Relaxed structures from a DFT study of interstitial H at the metastable form of the coincidence interface of Al-terminated θ-CuAl2(001) with N-terminated WC-type TaN(0001)

They can include metastable forms and reference structures, such as a clean host or a free molecule. Learned potentials proposed many of the starting structures, and made any amorphous part.

A periodic cell (Al70Cu35HN60Ta45), relaxed in r2SCAN with the first 48 atoms held:
211
Lattice="6.0007 6.0007 0 -12.0015 6.0007 0 1.5466 -1.2578 23.6513" pbc="T T T"
Al -7.892 7.924 0.047
Al -6.105 5.568 0.12
Cu -2.652 1.959 0.206
Cu -4.352 3.866 0.343
Cu -5.018 10.538 0.312
Cu 1.978 3.51 0.372
Ta -8.828 6.54 19.531
Ta 0.406 1.334 19.592
Ta -2.414 2.139 19.618
Ta -5.202 2.934 19.637
Ta 2.379 3.336 19.554
Ta -8.042 3.743 19.617
Ta -0.398 4.147 19.63
Ta 4.409 5.306 19.619
Ta -6.038 5.78 19.596
Ta 1.585 6.112 19.632
Ta -4.007 7.711 19.58
Ta -6.847 8.548 19.637
Ta -4.772 10.523 19.595
Ta -3.206 4.921 19.688
Ta -1.187 6.921 19.667
N 3.502 2.132 20.94
N -4.922 4.561 20.943
N -5.625 7.399 20.919
N 1.612 0.13 20.959
N -1.195 0.928 21.035
N -3.982 1.686 20.997
N 0.813 2.938 20.982
N -1.954 3.702 20.976
N 5.672 4.163 21.024
N 2.797 4.888 21.023
N -7.68 5.395 20.961
N 0.007 5.747 20.972
N -2.795 6.582 20.977
N -3.623 9.255 21.001
N -0.79 8.56 21.191
Al 0.096 -0.261 22.008
Al -0.747 2.615 22.022
Al -6.528 4.344 21.976
Al 3.145 6.457 22.017
Al -2.45 8.074 22.05
Al -5.279 8.895 21.996
Al 3.174 0.556 22.096
Al 2.391 3.307 22.133
Cu -4.434 6.116 22.146
Al 0.831 8.003 22.429
Cu -2.296 4.646 22.769
Al 0.194 5.395 22.819
Cu -0.267 2.603 0.24
Cu 0.572 7.699 0.604
Cu 4.333 4.394 0.689
Cu -1.974 4.684 0.667
Cu -8.525 5.157 0.697
Cu -5.393 7.979 0.738
Al -10.362 6.828 1.007
Al 2.291 5.922 1.375
Al -3.921 6.035 1.709
Al -3.275 8.929 1.656
Al -1.07 0.702 1.755
Al -1.316 6.932 2.044
Al 0.136 4.287 2.127
Al -5.955 3.777 2.233
Al -3.12 2.725 2.325
Al -7.181 6.728 2.298
Al -8.898 8.742 2.403
Al -5.978 9.877 2.413
Cu 0.795 1.931 3.01
Cu -8.107 4.602 3.117
Cu -2.154 4.834 3.138
Cu 0.827 7.547 3.137
Cu 3.901 4.866 3.18
Cu -5.093 7.69 3.186
Al -9.253 6.699 4.223
Al -1.193 2.732 4.351
Al 5.912 5.766 4.387
Al -3.112 6.786 4.42
Al 2.878 6.767 4.42
Al -4.157 9.781 4.388
Al -4.26 3.771 4.468
Al 1.754 3.868 4.52
Al -6.094 5.648 4.489
Al -7.255 8.638 4.528
Al -1.202 8.654 4.468
Al -0.15 5.691 4.559
Cu 0.809 1.749 5.549
Cu -8.208 4.777 5.523
Cu -2.193 4.737 5.56
Cu 3.864 4.76 5.636
Cu -5.146 7.773 5.566
Cu 0.813 7.694 5.652
Al -3.092 2.695 6.599
Al -1.197 0.816 6.72
Al 2.867 2.622 6.679
Al -4.241 5.684 6.706
Al -10.223 5.815 6.687
Al -0.169 3.647 6.815
Al -6.221 3.797 6.767
Al -1.289 6.728 6.827
Al -7.182 6.804 6.779
Al -3.148 8.762 6.764
Al -6.227 9.795 6.803
Al 1.909 5.569 6.871
Cu -2.164 4.64 8.047
Cu -8.276 4.796 7.969
Cu -5.136 7.834 7.996
Al 0.905 7.717 8.166
Cu -4.414 3.998 8.709
Cu -2.37 1.952 8.929
Al 0.303 1.483 8.982
Al 4.294 5.358 8.991
Al -8.908 6.887 9.005
Al -4.962 10.635 8.953
Al 2.269 3.488 9.087
Al -6.169 5.76 9.091
Al -3.379 6.511 9.097
Cu -7.053 8.788 9.179
Cu -0.774 9.187 9.219
H -2.88 3.563 9.319
Cu -0.19 4.015 9.313
Cu -0.922 6.553 9.326
Cu -3.263 8.966 9.3
Cu 1.823 5.923 9.358
Al -9.208 4.909 11.185
Al 5.955 5.785 11.228
Al -7.217 6.965 11.219
Al 0.492 7.301 11.239
Al -2.26 8.015 11.223
Al -5.191 8.946 11.177
Al 1.967 1.745 11.268
Al -0.86 2.595 11.26
Al 3.999 3.741 11.256
Al -6.335 4.143 11.338
Al 1.19 4.544 11.317
Al -1.557 5.258 11.285
Al 3.147 6.595 11.282
Al -4.421 6.067 11.367
N -1.215 0.948 12.323
N -7.63 5.327 12.3
N -10.412 6.128 12.317
N -5.597 7.362 12.292
N -8.404 8.13 12.334
N -3.602 9.332 12.345
N -6.394 10.144 12.317
N 0.809 2.921 12.366
N -1.941 3.748 12.395
N -4.859 4.583 12.422
N 2.818 4.913 12.365
N 0.016 5.723 12.401
N -2.779 6.52 12.363
N 1.98 7.673 12.402
N -0.776 8.51 12.356
Ta 0.388 1.335 13.809
Ta -2.423 2.153 13.779
Ta -5.185 2.932 13.788
Ta 2.404 3.326 13.821
Ta -8.01 3.728 13.801
Ta -0.396 4.129 13.838
Ta -3.203 4.915 13.791
Ta 4.397 5.339 13.81
Ta -6.019 5.745 13.813
Ta 1.602 6.125 13.838
Ta -8.812 6.529 13.791
Ta -1.194 6.927 13.835
Ta -3.998 7.74 13.802
Ta -6.799 8.54 13.794
Ta -4.806 10.536 13.792
N 1.589 0.131 15.232
N -1.214 0.94 15.243
N 3.598 2.133 15.232
N 5.596 4.136 15.236
N -4.809 4.538 15.243
N -7.615 5.33 15.238
N -5.605 7.344 15.24
N -3.606 9.335 15.237
N -4.008 1.739 15.251
N 0.794 2.929 15.253
N -2.012 3.737 15.251
N 2.803 4.934 15.255
N -0.009 5.74 15.276
N -2.807 6.53 15.254
N -0.802 8.537 15.252
Ta 0.389 1.33 16.696
Ta -2.408 2.134 16.711
Ta -5.207 2.934 16.718
Ta 2.395 3.333 16.695
Ta -8.001 3.726 16.704
Ta -0.409 4.134 16.723
Ta -3.207 4.931 16.725
Ta 4.398 5.335 16.707
Ta -6.005 5.732 16.702
Ta 1.596 6.136 16.723
Ta -8.807 6.529 16.679
Ta -1.204 6.933 16.731
Ta -4.002 7.726 16.701
Ta -6.804 8.534 16.699
Ta -4.805 10.529 16.695
N 1.581 0.134 18.108
N -1.21 0.932 18.132
N 3.59 2.14 18.105
N 0.786 2.93 18.12
N 5.594 4.134 18.135
N 2.801 4.939 18.133
N -7.614 5.333 18.118
N -5.624 7.348 18.119
N -3.605 9.33 18.124
N -4.012 1.74 18.154
N -2.017 3.737 18.16
N -4.812 4.537 18.159
N -0.01 5.741 18.158
N -2.8 6.518 18.16
N -0.807 8.54 18.156

A periodic cell (Al70Cu35HN60Ta45), relaxed in r2SCAN with the first 48 atoms held:
211
Lattice="6.0007 6.0007 0 -12.0015 6.0007 0 1.5466 -1.2578 23.6513" pbc="T T T"
Al -7.892 7.924 0.047
Al -6.105 5.568 0.12
Cu -2.652 1.959 0.206
Cu -4.352 3.866 0.343
Cu -5.018 10.538 0.312
Cu 1.978 3.51 0.372
Ta -8.828 6.54 19.531
Ta 0.406 1.334 19.592
Ta -2.414 2.139 19.618
Ta -5.202 2.934 19.637
Ta 2.379 3.336 19.554
Ta -8.042 3.743 19.617
Ta -0.398 4.147 19.63
Ta 4.409 5.306 19.619
Ta -6.038 5.78 19.596
Ta 1.585 6.112 19.632
Ta -4.007 7.711 19.58
Ta -6.847 8.548 19.637
Ta -4.772 10.523 19.595
Ta -3.206 4.921 19.688
Ta -1.187 6.921 19.667
N 3.502 2.132 20.94
N -4.922 4.561 20.943
N -5.625 7.399 20.919
N 1.612 0.13 20.959
N -1.195 0.928 21.035
N -3.982 1.686 20.997
N 0.813 2.938 20.982
N -1.954 3.702 20.976
N 5.672 4.163 21.024
N 2.797 4.888 21.023
N -7.68 5.395 20.961
N 0.007 5.747 20.972
N -2.795 6.582 20.977
N -3.623 9.255 21.001
N -0.79 8.56 21.191
Al 0.096 -0.261 22.008
Al -0.747 2.615 22.022
Al -6.528 4.344 21.976
Al 3.145 6.457 22.017
Al -2.45 8.074 22.05
Al -5.279 8.895 21.996
Al 3.174 0.556 22.096
Al 2.391 3.307 22.133
Cu -4.434 6.116 22.146
Al 0.831 8.003 22.429
Cu -2.296 4.646 22.769
Al 0.194 5.395 22.819
Cu -0.268 2.605 0.243
Cu 0.58 7.702 0.608
Cu 4.333 4.393 0.686
Cu -1.973 4.691 0.665
Cu -8.524 5.165 0.698
Cu -5.397 7.986 0.735
Al -10.36 6.83 1.013
Al 2.294 5.926 1.38
Al -3.279 8.94 1.649
Al -1.062 0.697 1.746
Al -3.916 6.049 1.703
Al -1.304 6.959 2.046
Al 0.145 4.297 2.124
Al -5.945 3.803 2.239
Al -3.095 2.737 2.33
Al -7.176 6.735 2.297
Al -8.894 8.751 2.403
Al -5.98 9.888 2.413
Cu 0.796 1.943 3.01
Cu -8.107 4.614 3.115
Cu -2.139 4.861 3.126
Cu 3.9 4.879 3.179
Cu 0.843 7.59 3.15
Cu -5.09 7.705 3.182
Al -9.249 6.716 4.226
Al -1.184 2.756 4.36
Al 5.914 5.785 4.38
Al -3.1 6.821 4.405
Al 2.892 6.793 4.429
Al -4.155 9.801 4.386
Al -4.247 3.8 4.465
Al 1.759 3.885 4.519
Al -6.089 5.666 4.491
Al -7.254 8.654 4.527
Al -1.182 8.676 4.476
Al -0.124 5.725 4.551
Cu -8.203 4.795 5.521
Cu -2.174 4.781 5.529
Cu 0.813 1.765 5.55
Cu 3.865 4.778 5.636
Cu -5.141 7.797 5.563
Cu 0.844 7.725 5.674
Al -3.093 2.799 6.641
Al -1.202 0.837 6.697
Al 2.876 2.634 6.67
Al -4.22 5.721 6.686
Al -10.225 5.829 6.691
Al -0.161 3.674 6.808
Al -6.214 3.818 6.763
Al -7.179 6.821 6.773
Al -1.245 6.772 6.821
Al -3.145 8.776 6.756
Al -6.221 9.809 6.796
Al 1.9 5.594 6.86
Cu -2.12 4.705 8.005
Cu -8.28 4.805 7.966
Cu -5.133 7.846 8.005
Al 0.976 7.764 8.215
Cu -4.394 4.069 8.642
Cu -2.227 2.02 8.791
Al 0.368 1.456 8.958
Al 4.274 5.347 8.966
Al -8.886 6.888 9.014
Al -4.959 10.628 8.956
Al 2.28 3.46 9.092
Al -6.17 5.768 9.089
Al -3.368 6.49 9.098
Cu -6.756 3.216 9.206
Cu -7.063 8.815 9.175
Cu -0.203 3.994 9.309
Cu 1.77 5.864 9.349
Cu -0.906 6.588 9.319
Cu -3.25 8.957 9.294
H -2.442 2.168 10.411
Al -9.209 4.905 11.185
Al 5.948 5.785 11.218
Al -7.217 6.96 11.223
Al 0.483 7.284 11.249
Al -2.251 8.004 11.216
Al -5.19 8.943 11.175
Al 1.964 1.74 11.274
Al -0.882 2.595 11.265
Al 3.992 3.741 11.261
Al -6.34 4.137 11.342
Al 1.185 4.53 11.324
Al -1.562 5.247 11.263
Al 3.136 6.597 11.275
Al -4.421 6.058 11.366
N -1.217 0.944 12.321
N -7.632 5.324 12.302
N -10.415 6.124 12.315
N -5.598 7.359 12.29
N -8.405 8.126 12.334
N -3.603 9.329 12.343
N -6.397 10.143 12.312
N 0.805 2.916 12.37
N -1.942 3.753 12.41
N -4.861 4.578 12.422
N 2.815 4.909 12.369
N 0.011 5.715 12.4
N -2.781 6.515 12.36
N 1.974 7.665 12.409
N -0.778 8.505 12.357
Ta 0.386 1.331 13.808
Ta -2.425 2.149 13.781
Ta -5.187 2.928 13.789
Ta 2.403 3.323 13.823
Ta -8.012 3.724 13.801
Ta -0.397 4.127 13.841
Ta -3.204 4.913 13.791
Ta 4.395 5.337 13.808
Ta -6.02 5.742 13.813
Ta 1.601 6.121 13.84
Ta -8.813 6.526 13.791
Ta -1.197 6.923 13.835
Ta -4 7.738 13.8
Ta -6.801 8.538 13.793
Ta -4.808 10.533 13.79
N 1.588 0.128 15.231
N -1.215 0.937 15.243
N 3.598 2.13 15.233
N 5.595 4.134 15.235
N -4.811 4.536 15.243
N -7.616 5.327 15.237
N -5.606 7.342 15.239
N -3.608 9.332 15.236
N -4.01 1.736 15.252
N 0.793 2.925 15.254
N -2.014 3.735 15.254
N 2.802 4.931 15.256
N -0.011 5.738 15.279
N -2.809 6.528 15.254
N -0.804 8.534 15.253
Ta 0.388 1.328 16.696
Ta -2.409 2.133 16.711
Ta -5.208 2.933 16.718
Ta 2.395 3.331 16.696
Ta -8.002 3.724 16.704
Ta -0.41 4.132 16.724
Ta -3.208 4.93 16.725
Ta 4.398 5.333 16.707
Ta -6.006 5.731 16.702
Ta 1.595 6.135 16.724
Ta -8.808 6.527 16.679
Ta -1.205 6.931 16.731
Ta -4.003 7.724 16.701
Ta -6.804 8.533 16.698
Ta -4.806 10.527 16.694
N 1.58 0.133 18.108
N -1.211 0.93 18.132
N 3.589 2.139 18.106
N 0.786 2.929 18.121
N 5.594 4.133 18.135
N 2.801 4.938 18.133
N -7.615 5.333 18.118
N -5.624 7.347 18.119
N -3.605 9.329 18.124
N -4.013 1.739 18.154
N -2.017 3.736 18.16
N -4.812 4.537 18.159
N -0.011 5.74 18.159
N -2.801 6.517 18.16
N -0.807 8.539 18.157

A slab (Al70Cu35HN60Ta45), relaxed in r2SCAN with the first 48 atoms held:
211
Lattice="6.0007 6.0007 0 -12.0015 6.0007 0 0 0 35.68" pbc="T T F"
Ta 0.406 1.334 13.439
Ta 2.379 3.336 13.401
Ta -6.038 5.78 13.444
Ta -8.828 6.54 13.379
Ta -4.007 7.711 13.428
Ta -4.772 10.523 13.443
Ta -2.414 2.139 13.466
Ta -5.202 2.934 13.484
Ta -0.398 4.147 13.478
Ta -3.206 4.921 13.535
Ta 4.409 5.306 13.467
Ta 1.585 6.112 13.48
Ta -1.187 6.921 13.515
Ta -6.847 8.548 13.485
Ta -2.041 9.744 13.464
N 0.813 2.938 14.83
N -1.954 3.702 14.824
N -4.922 4.561 14.791
N -7.68 5.395 14.809
N 0.007 5.747 14.82
N -10.389 6.131 14.807
N -2.795 6.582 14.825
N -5.625 7.399 14.766
N 2.019 7.687 14.844
N -8.499 8.133 14.788
N -3.623 9.255 14.849
N -1.195 0.928 14.883
N 2.797 4.888 14.87
N -6.329 10.164 14.871
N -0.79 8.56 15.039
Al -6.528 4.344 15.823
Al -5.279 8.895 15.844
Al -0.747 2.615 15.869
Al 3.145 6.457 15.865
Al -8.827 6.557 15.943
Al -2.45 8.074 15.897
Al -5.905 11.74 15.856
Al 2.391 3.307 15.981
Cu -4.434 6.116 15.994
Al 0.831 8.003 16.276
Cu -2.296 4.646 16.617
Al 0.194 5.395 16.667
Al -6.345 6.666 17.546
Al -4.558 4.31 17.619
Cu -1.106 0.701 17.705
Cu -2.805 2.608 17.842
Cu -3.472 9.281 17.811
Cu -8.476 8.254 17.87
H -0.887 8.606 5.42
N -0.854 8.576 6.434
N -1.272 1 6.517
N 0.723 2.993 6.513
N -2.081 3.804 6.54
N -4.906 4.581 6.527
N 2.744 4.985 6.513
N -7.657 5.345 6.502
N -0.071 5.824 6.531
N -10.468 6.19 6.511
N -2.856 6.632 6.528
N -5.673 7.397 6.51
N 1.901 7.796 6.531
N -8.469 8.195 6.504
N -3.622 9.382 6.506
N -6.471 10.195 6.511
Ta 0.38 1.342 7.575
Ta -2.433 2.151 7.588
Ta -5.199 2.951 7.632
Ta 2.365 3.35 7.564
Ta -0.426 4.156 7.585
Ta -3.227 4.951 7.6
Ta 4.377 5.359 7.577
Ta -6.025 5.764 7.569
Ta 1.588 6.138 7.588
Ta -8.816 6.542 7.556
Ta -1.226 6.922 7.633
Ta -4.041 7.75 7.567
Ta -6.831 8.555 7.574
Ta -2.039 9.765 7.608
Ta -4.818 10.54 7.566
N -1.212 0.931 9.143
N 0.788 2.935 9.136
N 2.791 4.939 9.14
N -7.616 5.334 9.137
N -10.419 6.136 9.131
N -5.605 7.329 9.147
N -8.407 8.135 9.127
N -0.813 8.536 9.105
N -3.612 9.339 9.14
N -6.409 10.132 9.136
N -2.007 3.73 9.169
N -4.793 4.527 9.168
N -0.009 5.729 9.161
N -2.8 6.515 9.17
N 1.997 7.735 9.161
Ta 0.387 1.331 10.544
Ta 2.392 3.334 10.536
Ta -8.812 6.532 10.527
Ta -6.809 8.533 10.549
Ta -4.811 10.531 10.545
Ta -2.408 2.131 10.571
Ta -5.209 2.931 10.576
Ta -0.41 4.132 10.569
Ta -3.206 4.927 10.59
Ta 4.394 5.332 10.556
Ta -6.007 5.73 10.553
Ta 1.592 6.134 10.569
Ta -1.205 6.931 10.58
Ta -4.004 7.725 10.553
Ta -2.006 9.729 10.554
N -1.211 0.929 11.994
N 0.786 2.931 11.979
N -2.015 3.737 12.025
N -4.814 4.536 12.025
N 2.799 4.939 11.992
N -7.616 5.332 11.979
N -0.011 5.742 12.018
N -10.423 6.135 11.97
N -2.798 6.519 12.024
N -5.624 7.347 11.981
N 1.986 7.739 12.018
N -8.414 8.142 11.965
N -0.81 8.539 12.02
N -3.606 9.33 11.985
N -6.409 10.135 11.998
Cu 1.27 1.341 17.722
Cu 2.111 6.447 18.09
Cu -0.432 3.442 18.181
Cu -6.977 3.912 18.22
Cu -3.821 6.728 18.235
Cu -6.105 9.142 18.188
Al -8.837 5.575 18.511
Al 3.82 4.665 18.9
Al -2.374 4.768 19.241
Al -1.721 7.692 19.209
Al -5.538 11.481 19.315
Al 1.674 2.99 19.613
Al 0.251 5.697 19.554
Al -4.452 2.562 19.73
Al -1.52 1.545 19.813
Al -5.616 5.471 19.813
Al -7.354 7.47 19.893
Al -4.383 8.655 19.916
Cu 2.405 6.388 20.608
Cu -9.631 6.654 20.572
Cu -6.584 3.388 20.684
Cu -0.572 3.615 20.678
Cu -3.519 6.444 20.701
Cu -6.532 9.6 20.666
Al 4.495 5.577 21.81
Al 0.402 1.525 21.907
Al -7.651 5.466 21.871
Al -1.528 5.564 21.95
Al -8.69 8.625 21.941
Al -4.5 10.519 21.921
Al -2.677 2.567 21.966
Al -4.541 4.384 22.007
Al 1.395 4.518 21.985
Al -5.643 7.389 21.954
Al 0.372 7.428 21.975
Al -2.609 8.514 21.95
Cu -6.659 3.468 23.125
Cu -0.593 3.527 23.115
Cu -9.601 6.508 23.131
Cu -3.566 6.472 23.109
Cu 2.389 6.501 23.14
Cu -6.571 9.544 23.133
Al 3.323 4.411 23.989
Al -7.507 7.415 24.068
Al -4.598 8.505 24.149
Al -5.717 11.675 24.124
Al -1.626 1.569 24.167
Al -5.663 5.49 24.208
Al -2.681 4.413 24.268
Al 1.448 2.437 24.426
Al -4.627 2.48 24.36
Al -8.754 4.477 24.384
Al 0.376 5.457 24.391
Al -1.574 7.401 24.366
Cu -6.699 3.387 25.568
Cu -0.589 3.413 25.59
Cu -3.661 6.599 25.565
Al 2.629 6.35 25.864
Al -6.656 9.768 25.889
Cu -6.008 7.18 26.141
Cu -0.771 0.841 26.32
Cu 2.872 3.927 26.28
Cu 0.238 7.167 26.274
Cu -2.879 2.798 26.374
Al -4.737 4.565 26.515
Al -10.464 5.746 26.54
Al -1.753 5.365 26.605
Al -8.441 7.65 26.557
Al -4.083 9.015 26.673
Al -7.672 5.157 26.825
Cu 1.167 2.307 26.984
Cu 0.802 4.912 27.16
Cu -2.01 7.795 27.23
Al -0.875 3.266 28.182
Al 4.035 5.367 28.165
Al -3.937 6.605 28.168
Al -0.057 8.888 28.249
Al 1.975 7.12 28.415
Al -6.495 8.028 28.514
Al 0.221 0.87 28.791
Al 2.801 3.079 28.755
Al -3.487 3.874 28.757
Al -0.584 6.221 28.821
Al -5.121 10.326 28.892
Al -8.962 6.352 28.979
Al -2.536 9.633 28.977
Al -6.189 5.373 29.141

A slab (Al70Cu35HN60Ta45), relaxed in r2SCAN with the first 48 atoms held:
211
Lattice="6.0007 6.0007 0 -12.0015 6.0007 0 0 0 35.68" pbc="T T F"
Ta 0.406 1.334 13.439
Ta 2.379 3.336 13.401
Ta -6.038 5.78 13.444
Ta -8.828 6.54 13.379
Ta -4.007 7.711 13.428
Ta -4.772 10.523 13.443
Ta -2.414 2.139 13.466
Ta -5.202 2.934 13.484
Ta -0.398 4.147 13.478
Ta -3.206 4.921 13.535
Ta 4.409 5.306 13.467
Ta 1.585 6.112 13.48
Ta -1.187 6.921 13.515
Ta -6.847 8.548 13.485
Ta -2.041 9.744 13.464
N 0.813 2.938 14.83
N -1.954 3.702 14.824
N -4.922 4.561 14.791
N -7.68 5.395 14.809
N 0.007 5.747 14.82
N -10.389 6.131 14.807
N -2.795 6.582 14.825
N -5.625 7.399 14.766
N 2.019 7.687 14.844
N -8.499 8.133 14.788
N -3.623 9.255 14.849
N -1.195 0.928 14.883
N 2.797 4.888 14.87
N -6.329 10.164 14.871
N -0.79 8.56 15.039
Al -6.528 4.344 15.823
Al -5.279 8.895 15.844
Al -0.747 2.615 15.869
Al 3.145 6.457 15.865
Al -8.827 6.557 15.943
Al -2.45 8.074 15.897
Al -5.905 11.74 15.856
Al 2.391 3.307 15.981
Cu -4.434 6.116 15.994
Al 0.831 8.003 16.276
Cu -2.296 4.646 16.617
Al 0.194 5.395 16.667
Al -6.345 6.666 17.546
Al -4.558 4.31 17.619
Cu -1.106 0.701 17.705
Cu -2.805 2.608 17.842
Cu -3.472 9.281 17.811
Cu -8.476 8.254 17.87
N -1.285 1.008 6.515
N 0.716 3.008 6.51
N -2.081 3.806 6.535
N -4.876 4.602 6.535
N 2.718 5.011 6.513
N -7.678 5.402 6.508
N -0.08 5.806 6.534
N -10.485 6.207 6.499
N -2.877 6.602 6.536
N -5.68 7.405 6.512
N 1.92 7.806 6.533
N -8.482 8.209 6.498
N -0.877 8.601 6.533
N -3.679 9.405 6.512
N -6.485 10.209 6.506
Ta 0.368 1.355 7.564
Ta -2.43 2.154 7.592
Ta -5.227 2.952 7.6
Ta 2.369 3.357 7.561
Ta -0.429 4.154 7.589
Ta -3.226 4.952 7.605
Ta 4.369 5.357 7.573
Ta -6.029 5.753 7.578
Ta 1.571 6.155 7.591
Ta -8.831 6.556 7.553
Ta -1.226 6.951 7.602
Ta -4.029 7.754 7.578
Ta -6.83 8.556 7.566
Ta -2.028 9.753 7.578
Ta -4.831 10.555 7.564
N -1.212 0.933 9.141
N 0.786 2.935 9.135
N 2.791 4.938 9.14
N -7.603 5.324 9.136
N -10.412 6.129 9.124
N -5.606 7.33 9.14
N -8.407 8.135 9.124
N -3.603 9.326 9.14
N -6.409 10.132 9.134
N -2.01 3.733 9.162
N -4.803 4.528 9.163
N -0.008 5.734 9.161
N -2.801 6.525 9.165
N 1.991 7.733 9.161
N -0.803 8.526 9.162
Ta 0.388 1.331 10.541
Ta 2.391 3.334 10.535
Ta -8.81 6.53 10.524
Ta -6.809 8.534 10.547
Ta -4.809 10.529 10.542
Ta -2.409 2.132 10.571
Ta -5.208 2.931 10.581
Ta -0.411 4.133 10.568
Ta -3.208 4.929 10.588
Ta 4.394 5.333 10.554
Ta -6.007 5.731 10.555
Ta 1.593 6.134 10.569
Ta -1.205 6.93 10.585
Ta -4.005 7.725 10.554
Ta -2.004 9.727 10.557
N -1.21 0.93 11.994
N 0.785 2.931 11.978
N -2.016 3.737 12.025
N -4.814 4.538 12.027
N 2.799 4.939 11.992
N -7.615 5.333 11.98
N -0.01 5.74 12.019
N -10.423 6.135 11.968
N -2.799 6.518 12.026
N -5.626 7.349 11.982
N 1.987 7.739 12.019
N -8.415 8.142 11.964
N -0.809 8.538 12.023
N -3.607 9.33 11.986
N -6.409 10.135 11.997
Cu 1.287 1.324 17.729
Cu 2.145 6.439 18.115
Cu -0.424 3.425 18.168
Cu -6.974 3.902 18.197
Cu -3.823 6.723 18.243
Cu -6.109 9.144 18.204
Al -8.819 5.567 18.48
Al 3.837 4.661 18.918
Al -2.373 4.793 19.223
Al -1.712 7.681 19.183
Al -5.537 11.474 19.312
Al 0.264 5.676 19.546
Al 1.678 3.013 19.621
Al -1.601 1.482 19.823
Al -4.395 2.532 19.752
Al -5.597 5.476 19.801
Al -7.326 7.482 19.898
Al -4.407 8.622 19.913
Cu -9.623 6.674 20.49
Cu -6.54 3.356 20.641
Cu -0.613 3.597 20.628
Cu 2.379 6.344 20.695
Cu -3.53 6.454 20.732
Cu -6.535 9.597 20.715
Al -7.63 5.458 21.718
Al 0.352 1.458 21.771
Al 4.406 5.504 21.928
Al -1.546 5.575 21.935
Al -2.574 8.52 21.909
Al -4.511 10.492 21.892
Al -2.704 2.49 22.013
Al -4.468 4.392 21.962
Al 1.38 4.495 22.029
Al -5.636 7.417 22.046
Al 0.396 7.414 22.009
Al -8.713 8.632 21.978
Cu -0.663 3.536 23.033
Cu -6.579 3.503 23.068
Cu -9.605 6.481 23.055
Cu -3.571 6.539 23.165
Cu -6.629 9.489 23.185
Cu 2.391 6.423 23.282
Al -5.735 11.631 24.03
Al 1.307 2.469 24.071
Al -8.649 4.44 24.058
Al -7.533 7.331 24.098
Al -1.594 1.575 24.232
Al -5.527 5.475 24.177
Al -4.603 2.575 24.349
Al -2.626 4.532 24.319
Al 0.257 5.565 24.346
Al -1.622 7.559 24.3
Al -4.701 8.568 24.429
Al 3.38 4.272 24.467
Cu -0.547 3.539 25.513
Cu -6.645 3.62 25.542
Cu -3.633 6.638 25.717
Al -9.614 6.402 25.808
Al 2.45 6.465 25.805
Cu -0.011 1.073 26.075
Cu -2.782 2.773 26.191
Cu 1.71 2.908 26.391
Al -6.733 6.043 26.409
Al -3.157 9.546 26.468
Al -6.231 10.596 26.482
Al -7.851 8.416 26.579
Al -4.523 4.474 26.764
Cu -1.431 7.607 26.766
Al -1.915 5.131 26.968
Cu 0.622 5.247 27.014
Cu -5.325 8.208 26.972
Cu 3.284 4.625 27.079
Cu 0.999 8.033 27.217
Al -0.389 2.971 27.943
Al -6.848 3.684 28.095
Al -8.587 5.896 28.36
Al -11.259 6.557 28.436
Al -3.245 7.627 28.443
Al -2.98 2.885 28.729
Al 2.279 6.293 28.663
Al 2.52 2.725 28.771
Al -4.734 9.91 28.765
Al -5.399 6 28.885
Al -0.54 6.531 28.88
Al 4.677 4.848 29.111
Al -6.883 8.119 29.126
Al -2.833 5.296 29.62
H -3.657 8.921 29.686
